Relaxed structures from a DFT study of these cases:
- a 2-atom Co cluster on bare MgO(100)
- a single Co adatom on bare MgO(100)
- a 3-atom Co cluster on bare MgO(100)
- a 4-atom Co cluster on bare MgO(100)
- a 5-atom Co cluster on bare MgO(100)
- a 6-atom Co cluster on bare MgO(100)

They can include metastable forms and reference structures, such as a clean host or a free molecule. Learned potentials proposed many of the starting structures, and made any amorphous part.

A slab (Co4Mg48O48, net moment 8 μB), relaxed in rev-vdW-DF2 with the first 32 atoms held:
100
Lattice="11.8655 0 0 0 11.8655 0 0 0 22.7" pbc="T T F"
O 1.465 1.476 2
O 4.431 1.476 2
O 7.398 1.476 2
O 10.364 1.476 2
Mg 2.948 2.96 2.04
Mg 5.915 2.96 2.04
Mg 8.881 2.96 2.04
Mg 11.847 2.96 2.04
O 1.465 4.443 2
O 4.431 4.443 2
O 7.398 4.443 2
O 10.364 4.443 2
Mg 2.948 5.926 2.04
Mg 5.915 5.926 2.04
Mg 8.881 5.926 2.04
Mg 11.847 5.926 2.04
O 1.465 7.409 2
O 4.431 7.409 2
O 7.398 7.409 2
O 10.364 7.409 2
Mg 2.948 8.892 2.04
Mg 5.915 8.892 2.04
Mg 8.881 8.892 2.04
Mg 11.847 8.892 2.04
O 1.465 10.376 2
O 4.431 10.376 2
O 7.398 10.376 2
O 10.364 10.376 2
Mg 2.948 11.859 2.04
Mg 5.915 11.859 2.04
Mg 8.881 11.859 2.04
Mg 11.847 11.859 2.04
Mg 1.471 1.48 4.143
Mg 4.431 1.478 4.143
Mg 7.391 1.48 4.143
O 2.95 2.96 4.144
O 5.913 2.96 4.144
O 8.879 2.96 4.146
O 11.849 2.96 4.146
Mg 1.471 4.439 4.143
Mg 4.431 4.441 4.144
Mg 7.391 4.439 4.144
O 2.95 5.92 4.141
O 5.912 5.92 4.14
Mg 4.431 7.407 4.141
O 2.95 8.892 4.14
O 5.913 8.892 4.14
Mg 4.431 10.378 4.141
O 2.95 11.864 4.141
O 5.912 11.864 4.141
Mg 10.364 1.477 4.152
Mg 10.364 4.442 4.152
O 8.886 5.93 4.16
O 11.842 5.93 4.16
Mg 1.468 7.409 4.155
Mg 7.394 7.409 4.155
Mg 10.364 7.413 4.159
O 8.898 8.892 4.203
O 11.83 8.892 4.203
Mg 1.468 10.376 4.155
Mg 7.394 10.376 4.155
Mg 10.364 10.372 4.16
O 8.886 11.855 4.16
O 11.842 11.855 4.16
Mg 0.035 0.048 6.271
Mg 8.828 0.048 6.271
O 1.477 1.49 6.289
O 4.431 1.478 6.291
O 7.386 1.49 6.289
O 10.364 1.486 6.291
Mg 2.954 2.96 6.261
Mg 5.909 2.96 6.261
Mg 8.882 2.959 6.264
Mg 11.847 2.959 6.264
O 1.477 4.429 6.289
O 4.431 4.441 6.291
O 7.386 4.429 6.289
O 10.364 4.433 6.291
Mg 0.034 5.871 6.271
Mg 2.962 5.923 6.259
Mg 5.901 5.923 6.259
Mg 8.828 5.871 6.271
O 1.498 7.387 6.26
O 4.431 7.408 6.286
O 7.365 7.387 6.26
Mg 2.974 8.893 6.258
Mg 5.889 8.892 6.258
O 1.498 10.398 6.26
O 4.431 10.377 6.286
O 7.365 10.398 6.26
Mg 2.962 11.862 6.259
Mg 5.901 11.862 6.259
O 10.364 7.311 6.376
Mg 0.125 8.892 6.384
Mg 8.738 8.892 6.384
O 10.364 10.474 6.375
Co 10.364 7.699 8.23
Co 10.364 10.09 8.229
Co 9.055 8.896 9.468
Co 11.678 8.895 9.463

A slab (Co5Mg48O48, net moment 11 μB), relaxed in r2SCAN+rVV10 with the first 32 atoms held:
101
Lattice="11.8655 0 0 0 11.8655 0 0 0 22.7" pbc="T T F"
O 1.465 1.476 2
O 4.431 1.476 2
O 7.398 1.476 2
O 10.364 1.476 2
Mg 2.948 2.96 2.04
Mg 5.915 2.96 2.04
Mg 8.881 2.96 2.04
Mg 11.847 2.96 2.04
O 1.465 4.443 2
O 4.431 4.443 2
O 7.398 4.443 2
O 10.364 4.443 2
Mg 2.948 5.926 2.04
Mg 5.915 5.926 2.04
Mg 8.881 5.926 2.04
Mg 11.847 5.926 2.04
O 1.465 7.409 2
O 4.431 7.409 2
O 7.398 7.409 2
O 10.364 7.409 2
Mg 2.948 8.892 2.04
Mg 5.915 8.892 2.04
Mg 8.881 8.892 2.04
Mg 11.847 8.892 2.04
O 1.465 10.376 2
O 4.431 10.376 2
O 7.398 10.376 2
O 10.364 10.376 2
Mg 2.948 11.859 2.04
Mg 5.915 11.859 2.04
Mg 8.881 11.859 2.04
Mg 11.847 11.859 2.04
O 2.936 -0.001 4.149
Mg 1.47 1.479 4.113
Mg 4.437 1.479 4.12
Mg 7.393 1.481 4.113
Mg 10.352 1.486 4.116
O 2.943 2.954 4.125
O 5.913 2.963 4.112
O 8.875 2.966 4.108
O 11.856 2.953 4.124
Mg 1.466 4.447 4.118
Mg 4.438 4.448 4.112
Mg 7.397 4.446 4.115
Mg 10.357 4.45 4.112
O 2.954 5.92 4.111
O 5.916 5.925 4.113
O 8.877 5.926 4.111
O 11.846 5.921 4.111
Mg 1.465 7.409 4.122
Mg 4.435 7.405 4.116
Mg 7.396 7.404 4.114
Mg 10.367 7.41 4.125
O 2.949 8.894 4.125
O 5.918 8.888 4.113
O 8.883 8.895 4.124
Mg 1.464 10.367 4.137
Mg 4.436 10.368 4.12
Mg 7.397 10.374 4.121
Mg 10.362 10.365 4.125
O 5.914 11.859 4.114
O 8.885 11.853 4.125
O 11.844 8.905 4.152
O 11.853 11.859 4.169
Mg 8.821 0.036 6.22
Mg 11.756 0.061 6.25
O 4.448 1.49 6.218
O 7.385 1.487 6.225
O 10.336 1.511 6.184
Mg 2.991 3.009 6.2
Mg 5.922 2.964 6.201
Mg 8.869 2.971 6.199
Mg 11.804 3.017 6.205
O 1.465 4.442 6.227
O 4.44 4.45 6.229
O 7.397 4.444 6.231
O 10.356 4.452 6.226
Mg 2.951 5.923 6.201
Mg 5.918 5.925 6.202
Mg 8.878 5.921 6.201
Mg 11.849 5.916 6.201
O 1.485 7.373 6.198
O 4.444 7.396 6.228
O 7.39 7.401 6.229
O 10.35 7.385 6.208
Mg 2.991 8.837 6.228
Mg 5.918 8.889 6.205
Mg 8.84 8.85 6.207
O 1.513 10.349 6.248
O 4.457 10.36 6.217
O 7.393 10.375 6.228
Mg 3.063 11.846 6.248
Mg 5.926 11.856 6.206
O 1.48 1.547 6.327
Mg 0.001 8.771 6.33
O 10.291 10.374 6.29
Co 1.453 1.052 8.21
Co 10.668 10.392 8.222
Co 1.249 10.611 8.157
Co 0.192 9.172 9.446
Co 11.813 11.739 9.573

A slab (Co5Mg48O48, net moment 11 μB), relaxed in r2SCAN+rVV10 with the first 32 atoms held:
101
Lattice="11.8655 0 0 0 11.8655 0 0 0 22.7" pbc="T T F"
O 1.465 1.476 2
O 4.431 1.476 2
O 7.398 1.476 2
O 10.364 1.476 2
Mg 2.948 2.96 2.04
Mg 5.915 2.96 2.04
Mg 8.881 2.96 2.04
Mg 11.847 2.96 2.04
O 1.465 4.443 2
O 4.431 4.443 2
O 7.398 4.443 2
O 10.364 4.443 2
Mg 2.948 5.926 2.04
Mg 5.915 5.926 2.04
Mg 8.881 5.926 2.04
Mg 11.847 5.926 2.04
O 1.465 7.409 2
O 4.431 7.409 2
O 7.398 7.409 2
O 10.364 7.409 2
Mg 2.948 8.892 2.04
Mg 5.915 8.892 2.04
Mg 8.881 8.892 2.04
Mg 11.847 8.892 2.04
O 1.465 10.376 2
O 4.431 10.376 2
O 7.398 10.376 2
O 10.364 10.376 2
Mg 2.948 11.859 2.04
Mg 5.915 11.859 2.04
Mg 8.881 11.859 2.04
Mg 11.847 11.859 2.04
O 8.881 0.002 4.135
Mg 1.469 1.475 4.121
Mg 4.427 1.475 4.121
Mg 7.386 1.465 4.115
Mg 10.376 1.465 4.115
O 2.948 2.959 4.115
O 5.923 2.96 4.135
O 11.838 2.96 4.135
Mg 1.469 4.444 4.121
Mg 4.428 4.445 4.121
Mg 7.386 4.455 4.116
Mg 10.376 4.455 4.116
O 2.948 5.929 4.113
O 5.913 5.927 4.118
O 8.881 5.917 4.135
O 11.848 5.927 4.118
Mg 1.469 7.414 4.114
Mg 4.427 7.414 4.113
Mg 7.396 7.413 4.121
Mg 10.366 7.413 4.121
O 2.948 8.892 4.111
O 5.912 8.892 4.113
O 8.881 8.892 4.115
O 11.85 8.892 4.113
Mg 1.469 10.371 4.113
Mg 4.427 10.371 4.113
Mg 7.396 10.372 4.121
Mg 10.366 10.372 4.121
O 2.948 11.856 4.113
O 5.913 11.858 4.118
O 11.848 11.858 4.118
O 8.881 2.96 4.155
O 7.356 1.435 6.239
O 10.405 1.435 6.239
O 1.478 1.467 6.223
O 4.418 1.467 6.223
Mg 2.948 2.959 6.208
Mg 8.881 2.958 6.193
O 1.478 4.452 6.223
O 4.418 4.452 6.223
O 7.356 4.484 6.239
O 10.406 4.484 6.239
Mg 2.948 5.928 6.204
Mg 0.023 5.967 6.206
Mg 5.873 5.968 6.206
O 1.473 7.418 6.227
O 4.423 7.418 6.227
O 7.388 7.422 6.223
O 10.373 7.422 6.223
Mg 2.948 8.892 6.2
Mg 5.912 8.893 6.203
Mg 8.881 8.892 6.208
Mg 11.85 8.893 6.204
O 1.473 10.367 6.227
O 4.423 10.367 6.227
O 7.389 10.362 6.223
O 10.373 10.362 6.223
Mg 0.023 11.817 6.206
Mg 5.873 11.817 6.205
Mg 2.948 11.856 6.203
Mg 0.055 2.959 6.252
Mg 5.841 2.959 6.252
Mg 8.881 5.999 6.252
Mg 8.881 11.786 6.252
Co 7.628 1.707 8.217
Co 10.134 1.707 8.217
Co 7.628 4.213 8.215
Co 10.134 4.213 8.216
Co 8.88 2.96 9.595

A slab (Co5Mg48O48, net moment 11 μB), relaxed in r2SCAN+rVV10 with the first 32 atoms held:
101
Lattice="11.8655 0 0 0 11.8655 0 0 0 22.7" pbc="T T F"
O 1.465 1.476 2
O 4.431 1.476 2
O 7.398 1.476 2
O 10.364 1.476 2
Mg 2.948 2.96 2.04
Mg 5.915 2.96 2.04
Mg 8.881 2.96 2.04
Mg 11.847 2.96 2.04
O 1.465 4.443 2
O 4.431 4.443 2
O 7.398 4.443 2
O 10.364 4.443 2
Mg 2.948 5.926 2.04
Mg 5.915 5.926 2.04
Mg 8.881 5.926 2.04
Mg 11.847 5.926 2.04
O 1.465 7.409 2
O 4.431 7.409 2
O 7.398 7.409 2
O 10.364 7.409 2
Mg 2.948 8.892 2.04
Mg 5.915 8.892 2.04
Mg 8.881 8.892 2.04
Mg 11.847 8.892 2.04
O 1.465 10.376 2
O 4.431 10.376 2
O 7.398 10.376 2
O 10.364 10.376 2
Mg 2.948 11.859 2.04
Mg 5.915 11.859 2.04
Mg 8.881 11.859 2.04
Mg 11.847 11.859 2.04
O 2.94 0.002 4.146
Mg 1.468 1.483 4.109
Mg 4.428 1.478 4.132
Mg 7.392 1.485 4.119
Mg 10.358 1.492 4.099
O 2.941 2.95 4.134
O 5.905 2.962 4.114
O 8.873 2.97 4.101
O 11.862 2.954 4.124
Mg 1.462 4.442 4.125
Mg 4.431 4.446 4.117
Mg 7.396 4.448 4.114
Mg 10.364 4.447 4.118
O 2.953 5.921 4.114
O 5.912 5.929 4.114
O 8.878 5.928 4.113
O 11.85 5.919 4.113
Mg 1.467 7.402 4.117
Mg 4.433 7.407 4.122
Mg 7.397 7.407 4.124
Mg 10.369 7.405 4.125
O 2.957 8.893 4.121
O 5.928 8.908 4.142
O 8.863 8.899 4.136
O 11.856 8.888 4.118
Mg 1.469 10.366 4.125
Mg 4.433 10.376 4.135
Mg 7.403 10.378 4.11
Mg 10.359 10.357 4.098
O 5.922 11.848 4.14
O 8.867 11.847 4.13
O 11.861 11.863 4.123
O 10.351 1.511 6.13
O 10.371 10.331 6.127
Mg 5.896 0.027 6.233
Mg 8.892 0.105 6.235
O 4.427 1.485 6.246
O 7.379 1.503 6.209
Mg 2.971 2.995 6.221
Mg 5.918 2.973 6.203
Mg 8.871 2.982 6.194
Mg 11.804 2.991 6.238
O 1.464 4.441 6.236
O 4.435 4.449 6.235
O 7.394 4.449 6.226
O 10.354 4.449 6.224
Mg 2.948 5.924 6.204
Mg 5.916 5.922 6.203
Mg 8.881 5.915 6.205
Mg 11.849 5.917 6.208
O 1.486 7.386 6.213
O 4.434 7.402 6.238
O 7.386 7.4 6.227
O 10.368 7.38 6.211
Mg 2.964 8.868 6.213
Mg 5.895 8.868 6.237
O 1.493 10.363 6.241
O 4.444 10.37 6.246
Mg 11.788 11.856 6.167
Mg 0.021 8.821 6.255
Mg 8.881 8.811 6.251
Mg 2.979 11.836 6.263
O 1.484 1.512 6.371
O 7.381 10.393 6.451
Co 10.414 10.355 8.089
Co 0.927 0.994 8.251
Co 8.242 10.596 8.335
Co 0.792 10.573 8.46
Co 10.686 0.467 9.047

A slab (Co5Mg48O48, net moment 9 μB), relaxed in PBEsol with the first 32 atoms held:
101
Lattice="11.8655 0 0 0 11.8655 0 0 0 22.7" pbc="T T F"
O 1.465 1.476 2
O 4.431 1.476 2
O 7.398 1.476 2
O 10.364 1.476 2
Mg 2.948 2.96 2.04
Mg 5.915 2.96 2.04
Mg 8.881 2.96 2.04
Mg 11.847 2.96 2.04
O 1.465 4.443 2
O 4.431 4.443 2
O 7.398 4.443 2
O 10.364 4.443 2
Mg 2.948 5.926 2.04
Mg 5.915 5.926 2.04
Mg 8.881 5.926 2.04
Mg 11.847 5.926 2.04
O 1.465 7.409 2
O 4.431 7.409 2
O 7.398 7.409 2
O 10.364 7.409 2
Mg 2.948 8.892 2.04
Mg 5.915 8.892 2.04
Mg 8.881 8.892 2.04
Mg 11.847 8.892 2.04
O 1.465 10.376 2
O 4.431 10.376 2
O 7.398 10.376 2
O 10.364 10.376 2
Mg 2.948 11.859 2.04
Mg 5.915 11.859 2.04
Mg 8.881 11.859 2.04
Mg 11.847 11.859 2.04
Mg 1.472 1.485 4.127
Mg 7.391 1.482 4.134
Mg 10.349 1.498 4.114
O 2.945 2.951 4.143
O 5.905 2.96 4.125
O 8.87 2.973 4.11
O 11.858 2.958 4.134
Mg 1.464 4.443 4.135
Mg 4.434 4.444 4.126
Mg 7.394 4.447 4.123
Mg 10.362 4.449 4.126
O 2.955 5.922 4.126
O 5.912 5.926 4.124
O 8.878 5.926 4.12
O 11.851 5.921 4.121
Mg 1.468 7.402 4.133
Mg 4.438 7.404 4.133
Mg 7.399 7.406 4.137
Mg 10.366 7.404 4.133
O 2.952 8.895 4.144
O 8.867 8.898 4.149
O 11.859 8.894 4.139
Mg 1.467 10.365 4.142
Mg 7.406 10.376 4.127
Mg 10.355 10.365 4.11
O 8.865 11.852 4.145
O 0.001 -0.001 4.151
Mg 4.428 1.473 4.152
O 5.928 8.904 4.156
Mg 4.436 10.374 4.157
O 5.922 11.844 4.158
O 2.932 11.855 4.18
O 10.37 10.367 6.131
Mg 11.73 0.055 6.203
O 7.376 1.507 6.24
O 10.332 1.542 6.164
Mg 2.983 3.004 6.244
Mg 5.918 2.971 6.227
Mg 8.865 2.99 6.21
Mg 2.949 5.917 6.226
Mg 5.92 5.916 6.225
Mg 8.879 5.913 6.223
Mg 11.851 5.915 6.225
O 1.486 7.378 6.248
O 7.388 7.387 6.247
O 10.371 7.367 6.223
Mg 2.987 8.835 6.242
Mg 5.901 0.025 6.272
Mg 8.875 0.109 6.293
O 4.433 1.486 6.272
O 1.487 1.551 6.343
Mg 11.802 3.015 6.258
O 1.466 4.448 6.257
O 4.439 4.449 6.26
O 7.394 4.447 6.252
O 10.352 4.457 6.251
O 4.441 7.39 6.268
Mg 8.896 8.795 6.294
Mg 11.857 8.801 6.283
Mg 5.907 8.857 6.27
O 4.452 10.357 6.278
Mg 3.005 11.828 6.332
O 1.517 10.295 6.355
O 7.379 10.381 6.48
Co 1.143 1.011 8.145
Co 10.391 10.404 8.062
Co 0.872 10.643 8.181
Co 8.239 10.403 8.282
Co 11.322 0.168 9.221

A slab (Co5Mg48O48, net moment 9 μB), relaxed in rev-vdW-DF2 with the first 32 atoms held:
101
Lattice="11.8655 0 0 0 11.8655 0 0 0 22.7" pbc="T T F"
O 1.465 1.476 2
O 4.431 1.476 2
O 7.398 1.476 2
O 10.364 1.476 2
Mg 2.948 2.96 2.04
Mg 5.915 2.96 2.04
Mg 8.881 2.96 2.04
Mg 11.847 2.96 2.04
O 1.465 4.443 2
O 4.431 4.443 2
O 7.398 4.443 2
O 10.364 4.443 2
Mg 2.948 5.926 2.04
Mg 5.915 5.926 2.04
Mg 8.881 5.926 2.04
Mg 11.847 5.926 2.04
O 1.465 7.409 2
O 4.431 7.409 2
O 7.398 7.409 2
O 10.364 7.409 2
Mg 2.948 8.892 2.04
Mg 5.915 8.892 2.04
Mg 8.881 8.892 2.04
Mg 11.847 8.892 2.04
O 1.465 10.376 2
O 4.431 10.376 2
O 7.398 10.376 2
O 10.364 10.376 2
Mg 2.948 11.859 2.04
Mg 5.915 11.859 2.04
Mg 8.881 11.859 2.04
Mg 11.847 11.859 2.04
Mg 1.471 1.484 4.138
Mg 10.35 1.494 4.134
O 5.907 2.96 4.143
O 8.872 2.971 4.129
Mg 4.434 4.444 4.143
Mg 7.395 4.446 4.14
Mg 10.362 4.449 4.142
O 2.954 5.923 4.143
O 5.912 5.926 4.141
O 8.878 5.926 4.137
O 11.851 5.922 4.139
Mg 1.467 7.402 4.15
Mg 4.438 7.404 4.149
Mg 7.405 10.376 4.142
Mg 10.355 10.366 4.132
Mg 4.43 1.474 4.166
Mg 7.393 1.481 4.151
O 2.945 2.952 4.159
O 11.858 2.957 4.151
Mg 1.464 4.444 4.151
Mg 7.399 7.406 4.153
Mg 10.365 7.405 4.15
O 2.951 8.896 4.16
O 5.925 8.903 4.169
O 8.869 8.898 4.164
O 11.858 8.896 4.156
Mg 1.467 10.367 4.155
Mg 4.436 10.374 4.171
O 5.92 11.846 4.171
O 0.001 11.863 4.17
O 2.933 11.856 4.192
O 8.868 11.852 4.159
Mg 11.744 0.041 6.24
O 10.34 1.529 6.2
Mg 8.867 2.983 6.249
O 10.366 10.371 6.18
Mg 5.904 0.021 6.303
Mg 8.874 0.091 6.325
O 4.433 1.485 6.299
O 7.38 1.501 6.271
Mg 2.982 3.003 6.277
Mg 5.92 2.969 6.264
Mg 11.803 3.011 6.289
O 1.466 4.446 6.287
O 4.439 4.449 6.29
O 7.395 4.446 6.283
O 10.353 4.455 6.282
Mg 2.949 5.919 6.264
Mg 5.92 5.918 6.262
Mg 8.879 5.915 6.261
Mg 11.85 5.918 6.263
O 1.483 7.385 6.278
O 4.439 7.393 6.296
O 7.388 7.39 6.274
O 10.369 7.375 6.254
Mg 2.985 8.841 6.274
Mg 8.89 8.807 6.323
Mg 11.852 8.811 6.314
Mg 5.907 8.862 6.3
O 4.449 10.359 6.304
O 1.487 1.541 6.376
O 1.509 10.312 6.382
Mg 3.005 11.832 6.355
O 7.382 10.379 6.482
Co 1.144 1.029 8.208
Co 10.39 10.409 8.164
Co 0.875 10.608 8.261
Co 8.22 10.391 8.377
Co 11.394 0.15 9.379

A slab (Co5Mg48O48, net moment 11 μB), relaxed in PBEsol with the first 32 atoms held:
101
Lattice="11.8655 0 0 0 11.8655 0 0 0 22.7" pbc="T T F"
O 1.465 1.476 2
O 4.431 1.476 2
O 7.398 1.476 2
O 10.364 1.476 2
Mg 2.948 2.96 2.04
Mg 5.915 2.96 2.04
Mg 8.881 2.96 2.04
Mg 11.847 2.96 2.04
O 1.465 4.443 2
O 4.431 4.443 2
O 7.398 4.443 2
O 10.364 4.443 2
Mg 2.948 5.926 2.04
Mg 5.915 5.926 2.04
Mg 8.881 5.926 2.04
Mg 11.847 5.926 2.04
O 1.465 7.409 2
O 4.431 7.409 2
O 7.398 7.409 2
O 10.364 7.409 2
Mg 2.948 8.892 2.04
Mg 5.915 8.892 2.04
Mg 8.881 8.892 2.04
Mg 11.847 8.892 2.04
O 1.465 10.376 2
O 4.431 10.376 2
O 7.398 10.376 2
O 10.364 10.376 2
Mg 2.948 11.859 2.04
Mg 5.915 11.859 2.04
Mg 8.881 11.859 2.04
Mg 11.847 11.859 2.04
Mg 1.468 1.475 4.137
Mg 4.428 1.474 4.138
Mg 7.383 1.462 4.125
Mg 10.378 1.461 4.128
O 2.947 2.96 4.13
Mg 1.468 4.444 4.138
Mg 4.428 4.445 4.138
Mg 7.383 4.457 4.125
Mg 10.378 4.458 4.128
O 2.948 5.929 4.127
O 5.914 5.926 4.136
O 11.849 5.927 4.133
Mg 1.47 7.414 4.127
Mg 4.428 7.413 4.129
Mg 7.396 7.413 4.138
Mg 10.365 7.413 4.138
O 2.948 8.892 4.125
O 5.91 8.892 4.124
O 8.882 8.892 4.127
O 11.851 8.892 4.126
Mg 1.47 10.371 4.127
Mg 4.428 10.372 4.129
Mg 7.396 10.372 4.138
Mg 10.364 10.372 4.138
O 2.948 11.856 4.127
O 5.914 11.859 4.136
O 11.849 11.858 4.133
O 8.881 0.006 4.157
O 5.924 2.96 4.151
O 8.882 2.96 4.156
O 11.836 2.96 4.152
O 8.881 5.913 4.157
Mg 2.946 2.959 6.234
Mg 8.878 2.959 6.17
Mg 2.949 5.931 6.23
Mg 0.023 5.969 6.233
Mg 5.874 5.97 6.247
O 7.385 7.427 6.245
Mg 2.949 8.892 6.227
Mg 5.91 8.892 6.229
Mg 8.88 8.892 6.234
Mg 11.851 8.893 6.228
O 7.385 10.358 6.245
Mg 0.023 11.816 6.233
Mg 5.874 11.815 6.247
Mg 2.949 11.854 6.23
O 10.421 1.435 6.281
O 1.479 1.466 6.258
O 4.414 1.465 6.255
O 7.351 1.452 6.271
Mg 0.057 2.959 6.292
Mg 5.828 2.959 6.294
O 1.479 4.453 6.258
O 4.414 4.454 6.255
O 7.351 4.467 6.271
O 10.421 4.484 6.281
Mg 8.879 6.013 6.31
O 1.474 7.418 6.258
O 4.421 7.418 6.258
O 10.377 7.426 6.252
O 1.474 10.367 6.258
O 4.421 10.366 6.258
O 10.377 10.359 6.252
Mg 8.879 11.772 6.31
Co 7.682 1.723 8.213
Co 9.933 1.772 8.199
Co 9.933 4.147 8.199
Co 7.682 4.197 8.212
Co 8.782 2.96 9.705

A slab (Co5Mg48O48, net moment 11 μB), relaxed in rev-vdW-DF2 with the first 32 atoms held:
101
Lattice="11.8655 0 0 0 11.8655 0 0 0 22.7" pbc="T T F"
O 1.465 1.476 2
O 4.431 1.476 2
O 7.398 1.476 2
O 10.364 1.476 2
Mg 2.948 2.96 2.04
Mg 5.915 2.96 2.04
Mg 8.881 2.96 2.04
Mg 11.847 2.96 2.04
O 1.465 4.443 2
O 4.431 4.443 2
O 7.398 4.443 2
O 10.364 4.443 2
Mg 2.948 5.926 2.04
Mg 5.915 5.926 2.04
Mg 8.881 5.926 2.04
Mg 11.847 5.926 2.04
O 1.465 7.409 2
O 4.431 7.409 2
O 7.398 7.409 2
O 10.364 7.409 2
Mg 2.948 8.892 2.04
Mg 5.915 8.892 2.04
Mg 8.881 8.892 2.04
Mg 11.847 8.892 2.04
O 1.465 10.376 2
O 4.431 10.376 2
O 7.398 10.376 2
O 10.364 10.376 2
Mg 2.948 11.859 2.04
Mg 5.915 11.859 2.04
Mg 8.881 11.859 2.04
Mg 11.847 11.859 2.04
Mg 7.385 1.464 4.144
Mg 10.377 1.464 4.144
O 2.948 2.959 4.144
Mg 7.386 4.456 4.142
Mg 10.376 4.456 4.142
O 2.948 5.93 4.142
Mg 1.469 7.412 4.145
Mg 4.427 7.412 4.145
O 2.948 8.893 4.142
O 5.912 8.893 4.144
O 8.881 8.893 4.147
O 11.85 8.893 4.144
Mg 1.469 10.371 4.143
Mg 4.427 10.371 4.143
O 2.948 11.855 4.143
O 8.881 0.004 4.167
Mg 1.468 1.476 4.154
Mg 4.428 1.476 4.153
O 5.928 2.96 4.171
O 8.881 2.959 4.176
O 11.834 2.96 4.171
Mg 1.468 4.444 4.154
Mg 4.428 4.444 4.154
O 5.916 5.926 4.152
O 8.881 5.917 4.167
O 11.846 5.926 4.153
Mg 7.396 7.412 4.155
Mg 10.366 7.412 4.155
Mg 7.397 10.373 4.154
Mg 10.365 10.373 4.154
O 5.915 11.858 4.15
O 11.847 11.858 4.15
Mg 8.881 2.958 6.213
O 7.364 1.43 6.313
O 10.398 1.43 6.313
O 1.478 1.464 6.28
O 4.418 1.464 6.28
Mg 0.06 2.96 6.337
Mg 2.948 2.96 6.271
Mg 5.837 2.96 6.337
O 1.479 4.454 6.274
O 4.417 4.454 6.274
O 7.377 4.482 6.31
O 10.385 4.482 6.31
Mg 2.948 5.929 6.267
Mg 0.023 5.964 6.279
Mg 5.873 5.964 6.279
Mg 8.881 6.005 6.325
O 1.474 7.418 6.287
O 4.423 7.418 6.287
O 7.387 7.424 6.284
O 10.375 7.423 6.284
Mg 2.948 8.892 6.264
Mg 5.91 8.892 6.268
Mg 8.881 8.894 6.272
Mg 11.852 8.892 6.268
O 1.472 10.368 6.288
O 4.424 10.367 6.287
O 7.389 10.364 6.287
O 10.373 10.364 6.287
Mg 0.021 11.821 6.267
Mg 5.875 11.821 6.267
Mg 8.881 11.791 6.323
Mg 2.948 11.855 6.266
Co 7.68 1.894 8.29
Co 10.081 1.894 8.29
Co 7.634 4.173 8.296
Co 10.128 4.173 8.296
Co 8.881 3.054 9.81

A slab (Co6Mg48O48, net moment 12 μB), relaxed in r2SCAN+rVV10 with the first 32 atoms held:
102
Lattice="11.8655 0 0 0 11.8655 0 0 0 22.7" pbc="T T F"
O 1.465 1.476 2
O 4.431 1.476 2
O 7.398 1.476 2
O 10.364 1.476 2
Mg 2.948 2.96 2.04
Mg 5.915 2.96 2.04
Mg 8.881 2.96 2.04
Mg 11.847 2.96 2.04
O 1.465 4.443 2
O 4.431 4.443 2
O 7.398 4.443 2
O 10.364 4.443 2
Mg 2.948 5.926 2.04
Mg 5.915 5.926 2.04
Mg 8.881 5.926 2.04
Mg 11.847 5.926 2.04
O 1.465 7.409 2
O 4.431 7.409 2
O 7.398 7.409 2
O 10.364 7.409 2
Mg 2.948 8.892 2.04
Mg 5.915 8.892 2.04
Mg 8.881 8.892 2.04
Mg 11.847 8.892 2.04
O 1.465 10.376 2
O 4.431 10.376 2
O 7.398 10.376 2
O 10.364 10.376 2
Mg 2.948 11.859 2.04
Mg 5.915 11.859 2.04
Mg 8.881 11.859 2.04
Mg 11.847 11.859 2.04
Mg 1.462 1.471 4.112
Mg 4.43 1.473 4.122
Mg 7.403 1.472 4.12
Mg 10.37 1.471 4.113
O 2.952 2.963 4.123
O 5.911 2.971 4.148
O 8.881 2.959 4.12
O 11.852 2.954 4.109
Mg 1.463 4.442 4.119
Mg 4.427 4.436 4.116
Mg 7.403 4.439 4.127
Mg 10.369 4.438 4.119
O 2.953 5.919 4.123
O 8.868 5.93 4.149
O 11.849 5.927 4.11
Mg 1.458 7.415 4.112
Mg 4.418 7.422 4.112
Mg 7.404 7.414 4.119
Mg 10.367 7.41 4.121
O 2.941 8.9 4.105
O 5.921 8.888 4.122
O 8.877 8.888 4.123
O 11.846 8.896 4.11
Mg 1.463 10.378 4.113
Mg 4.425 10.383 4.112
Mg 7.399 10.377 4.119
Mg 10.369 10.378 4.112
O 2.945 11.86 4.111
O 5.914 11.858 4.113
O 8.886 11.853 4.111
O 11.849 11.857 4.112
O 5.918 5.923 4.163
O 7.417 1.448 6.208
O 1.459 1.468 6.225
O 4.419 1.46 6.217
O 10.38 1.461 6.222
Mg 2.904 2.922 6.204
Mg 8.937 2.907 6.216
Mg 11.853 2.957 6.199
O 1.462 4.443 6.221
O 7.444 4.398 6.223
O 10.395 4.423 6.202
Mg 11.857 5.923 6.202
Mg 2.891 5.969 6.213
Mg 5.827 6.011 6.237
O 1.453 7.42 6.222
O 4.395 7.447 6.174
O 10.382 7.421 6.211
Mg 2.934 8.905 6.195
Mg 8.919 8.932 6.204
Mg 11.852 8.895 6.198
Mg 5.87 8.951 6.21
O 1.463 10.377 6.226
O 4.421 10.389 6.221
O 7.398 10.378 6.228
O 10.371 10.381 6.226
Mg 5.917 11.85 6.202
Mg 2.945 11.854 6.199
Mg 8.885 11.853 6.2
Mg 11.851 11.856 6.199
Mg 5.931 2.851 6.268
O 4.366 4.431 6.296
Mg 8.991 5.91 6.272
O 7.402 7.479 6.305
Co 7.224 4.633 8.103
Co 4.838 4.479 8.197
Co 7.337 6.981 8.215
Co 5.721 6.106 9.609
Co 7.974 5.639 9.945
Co 6.208 3.932 9.971
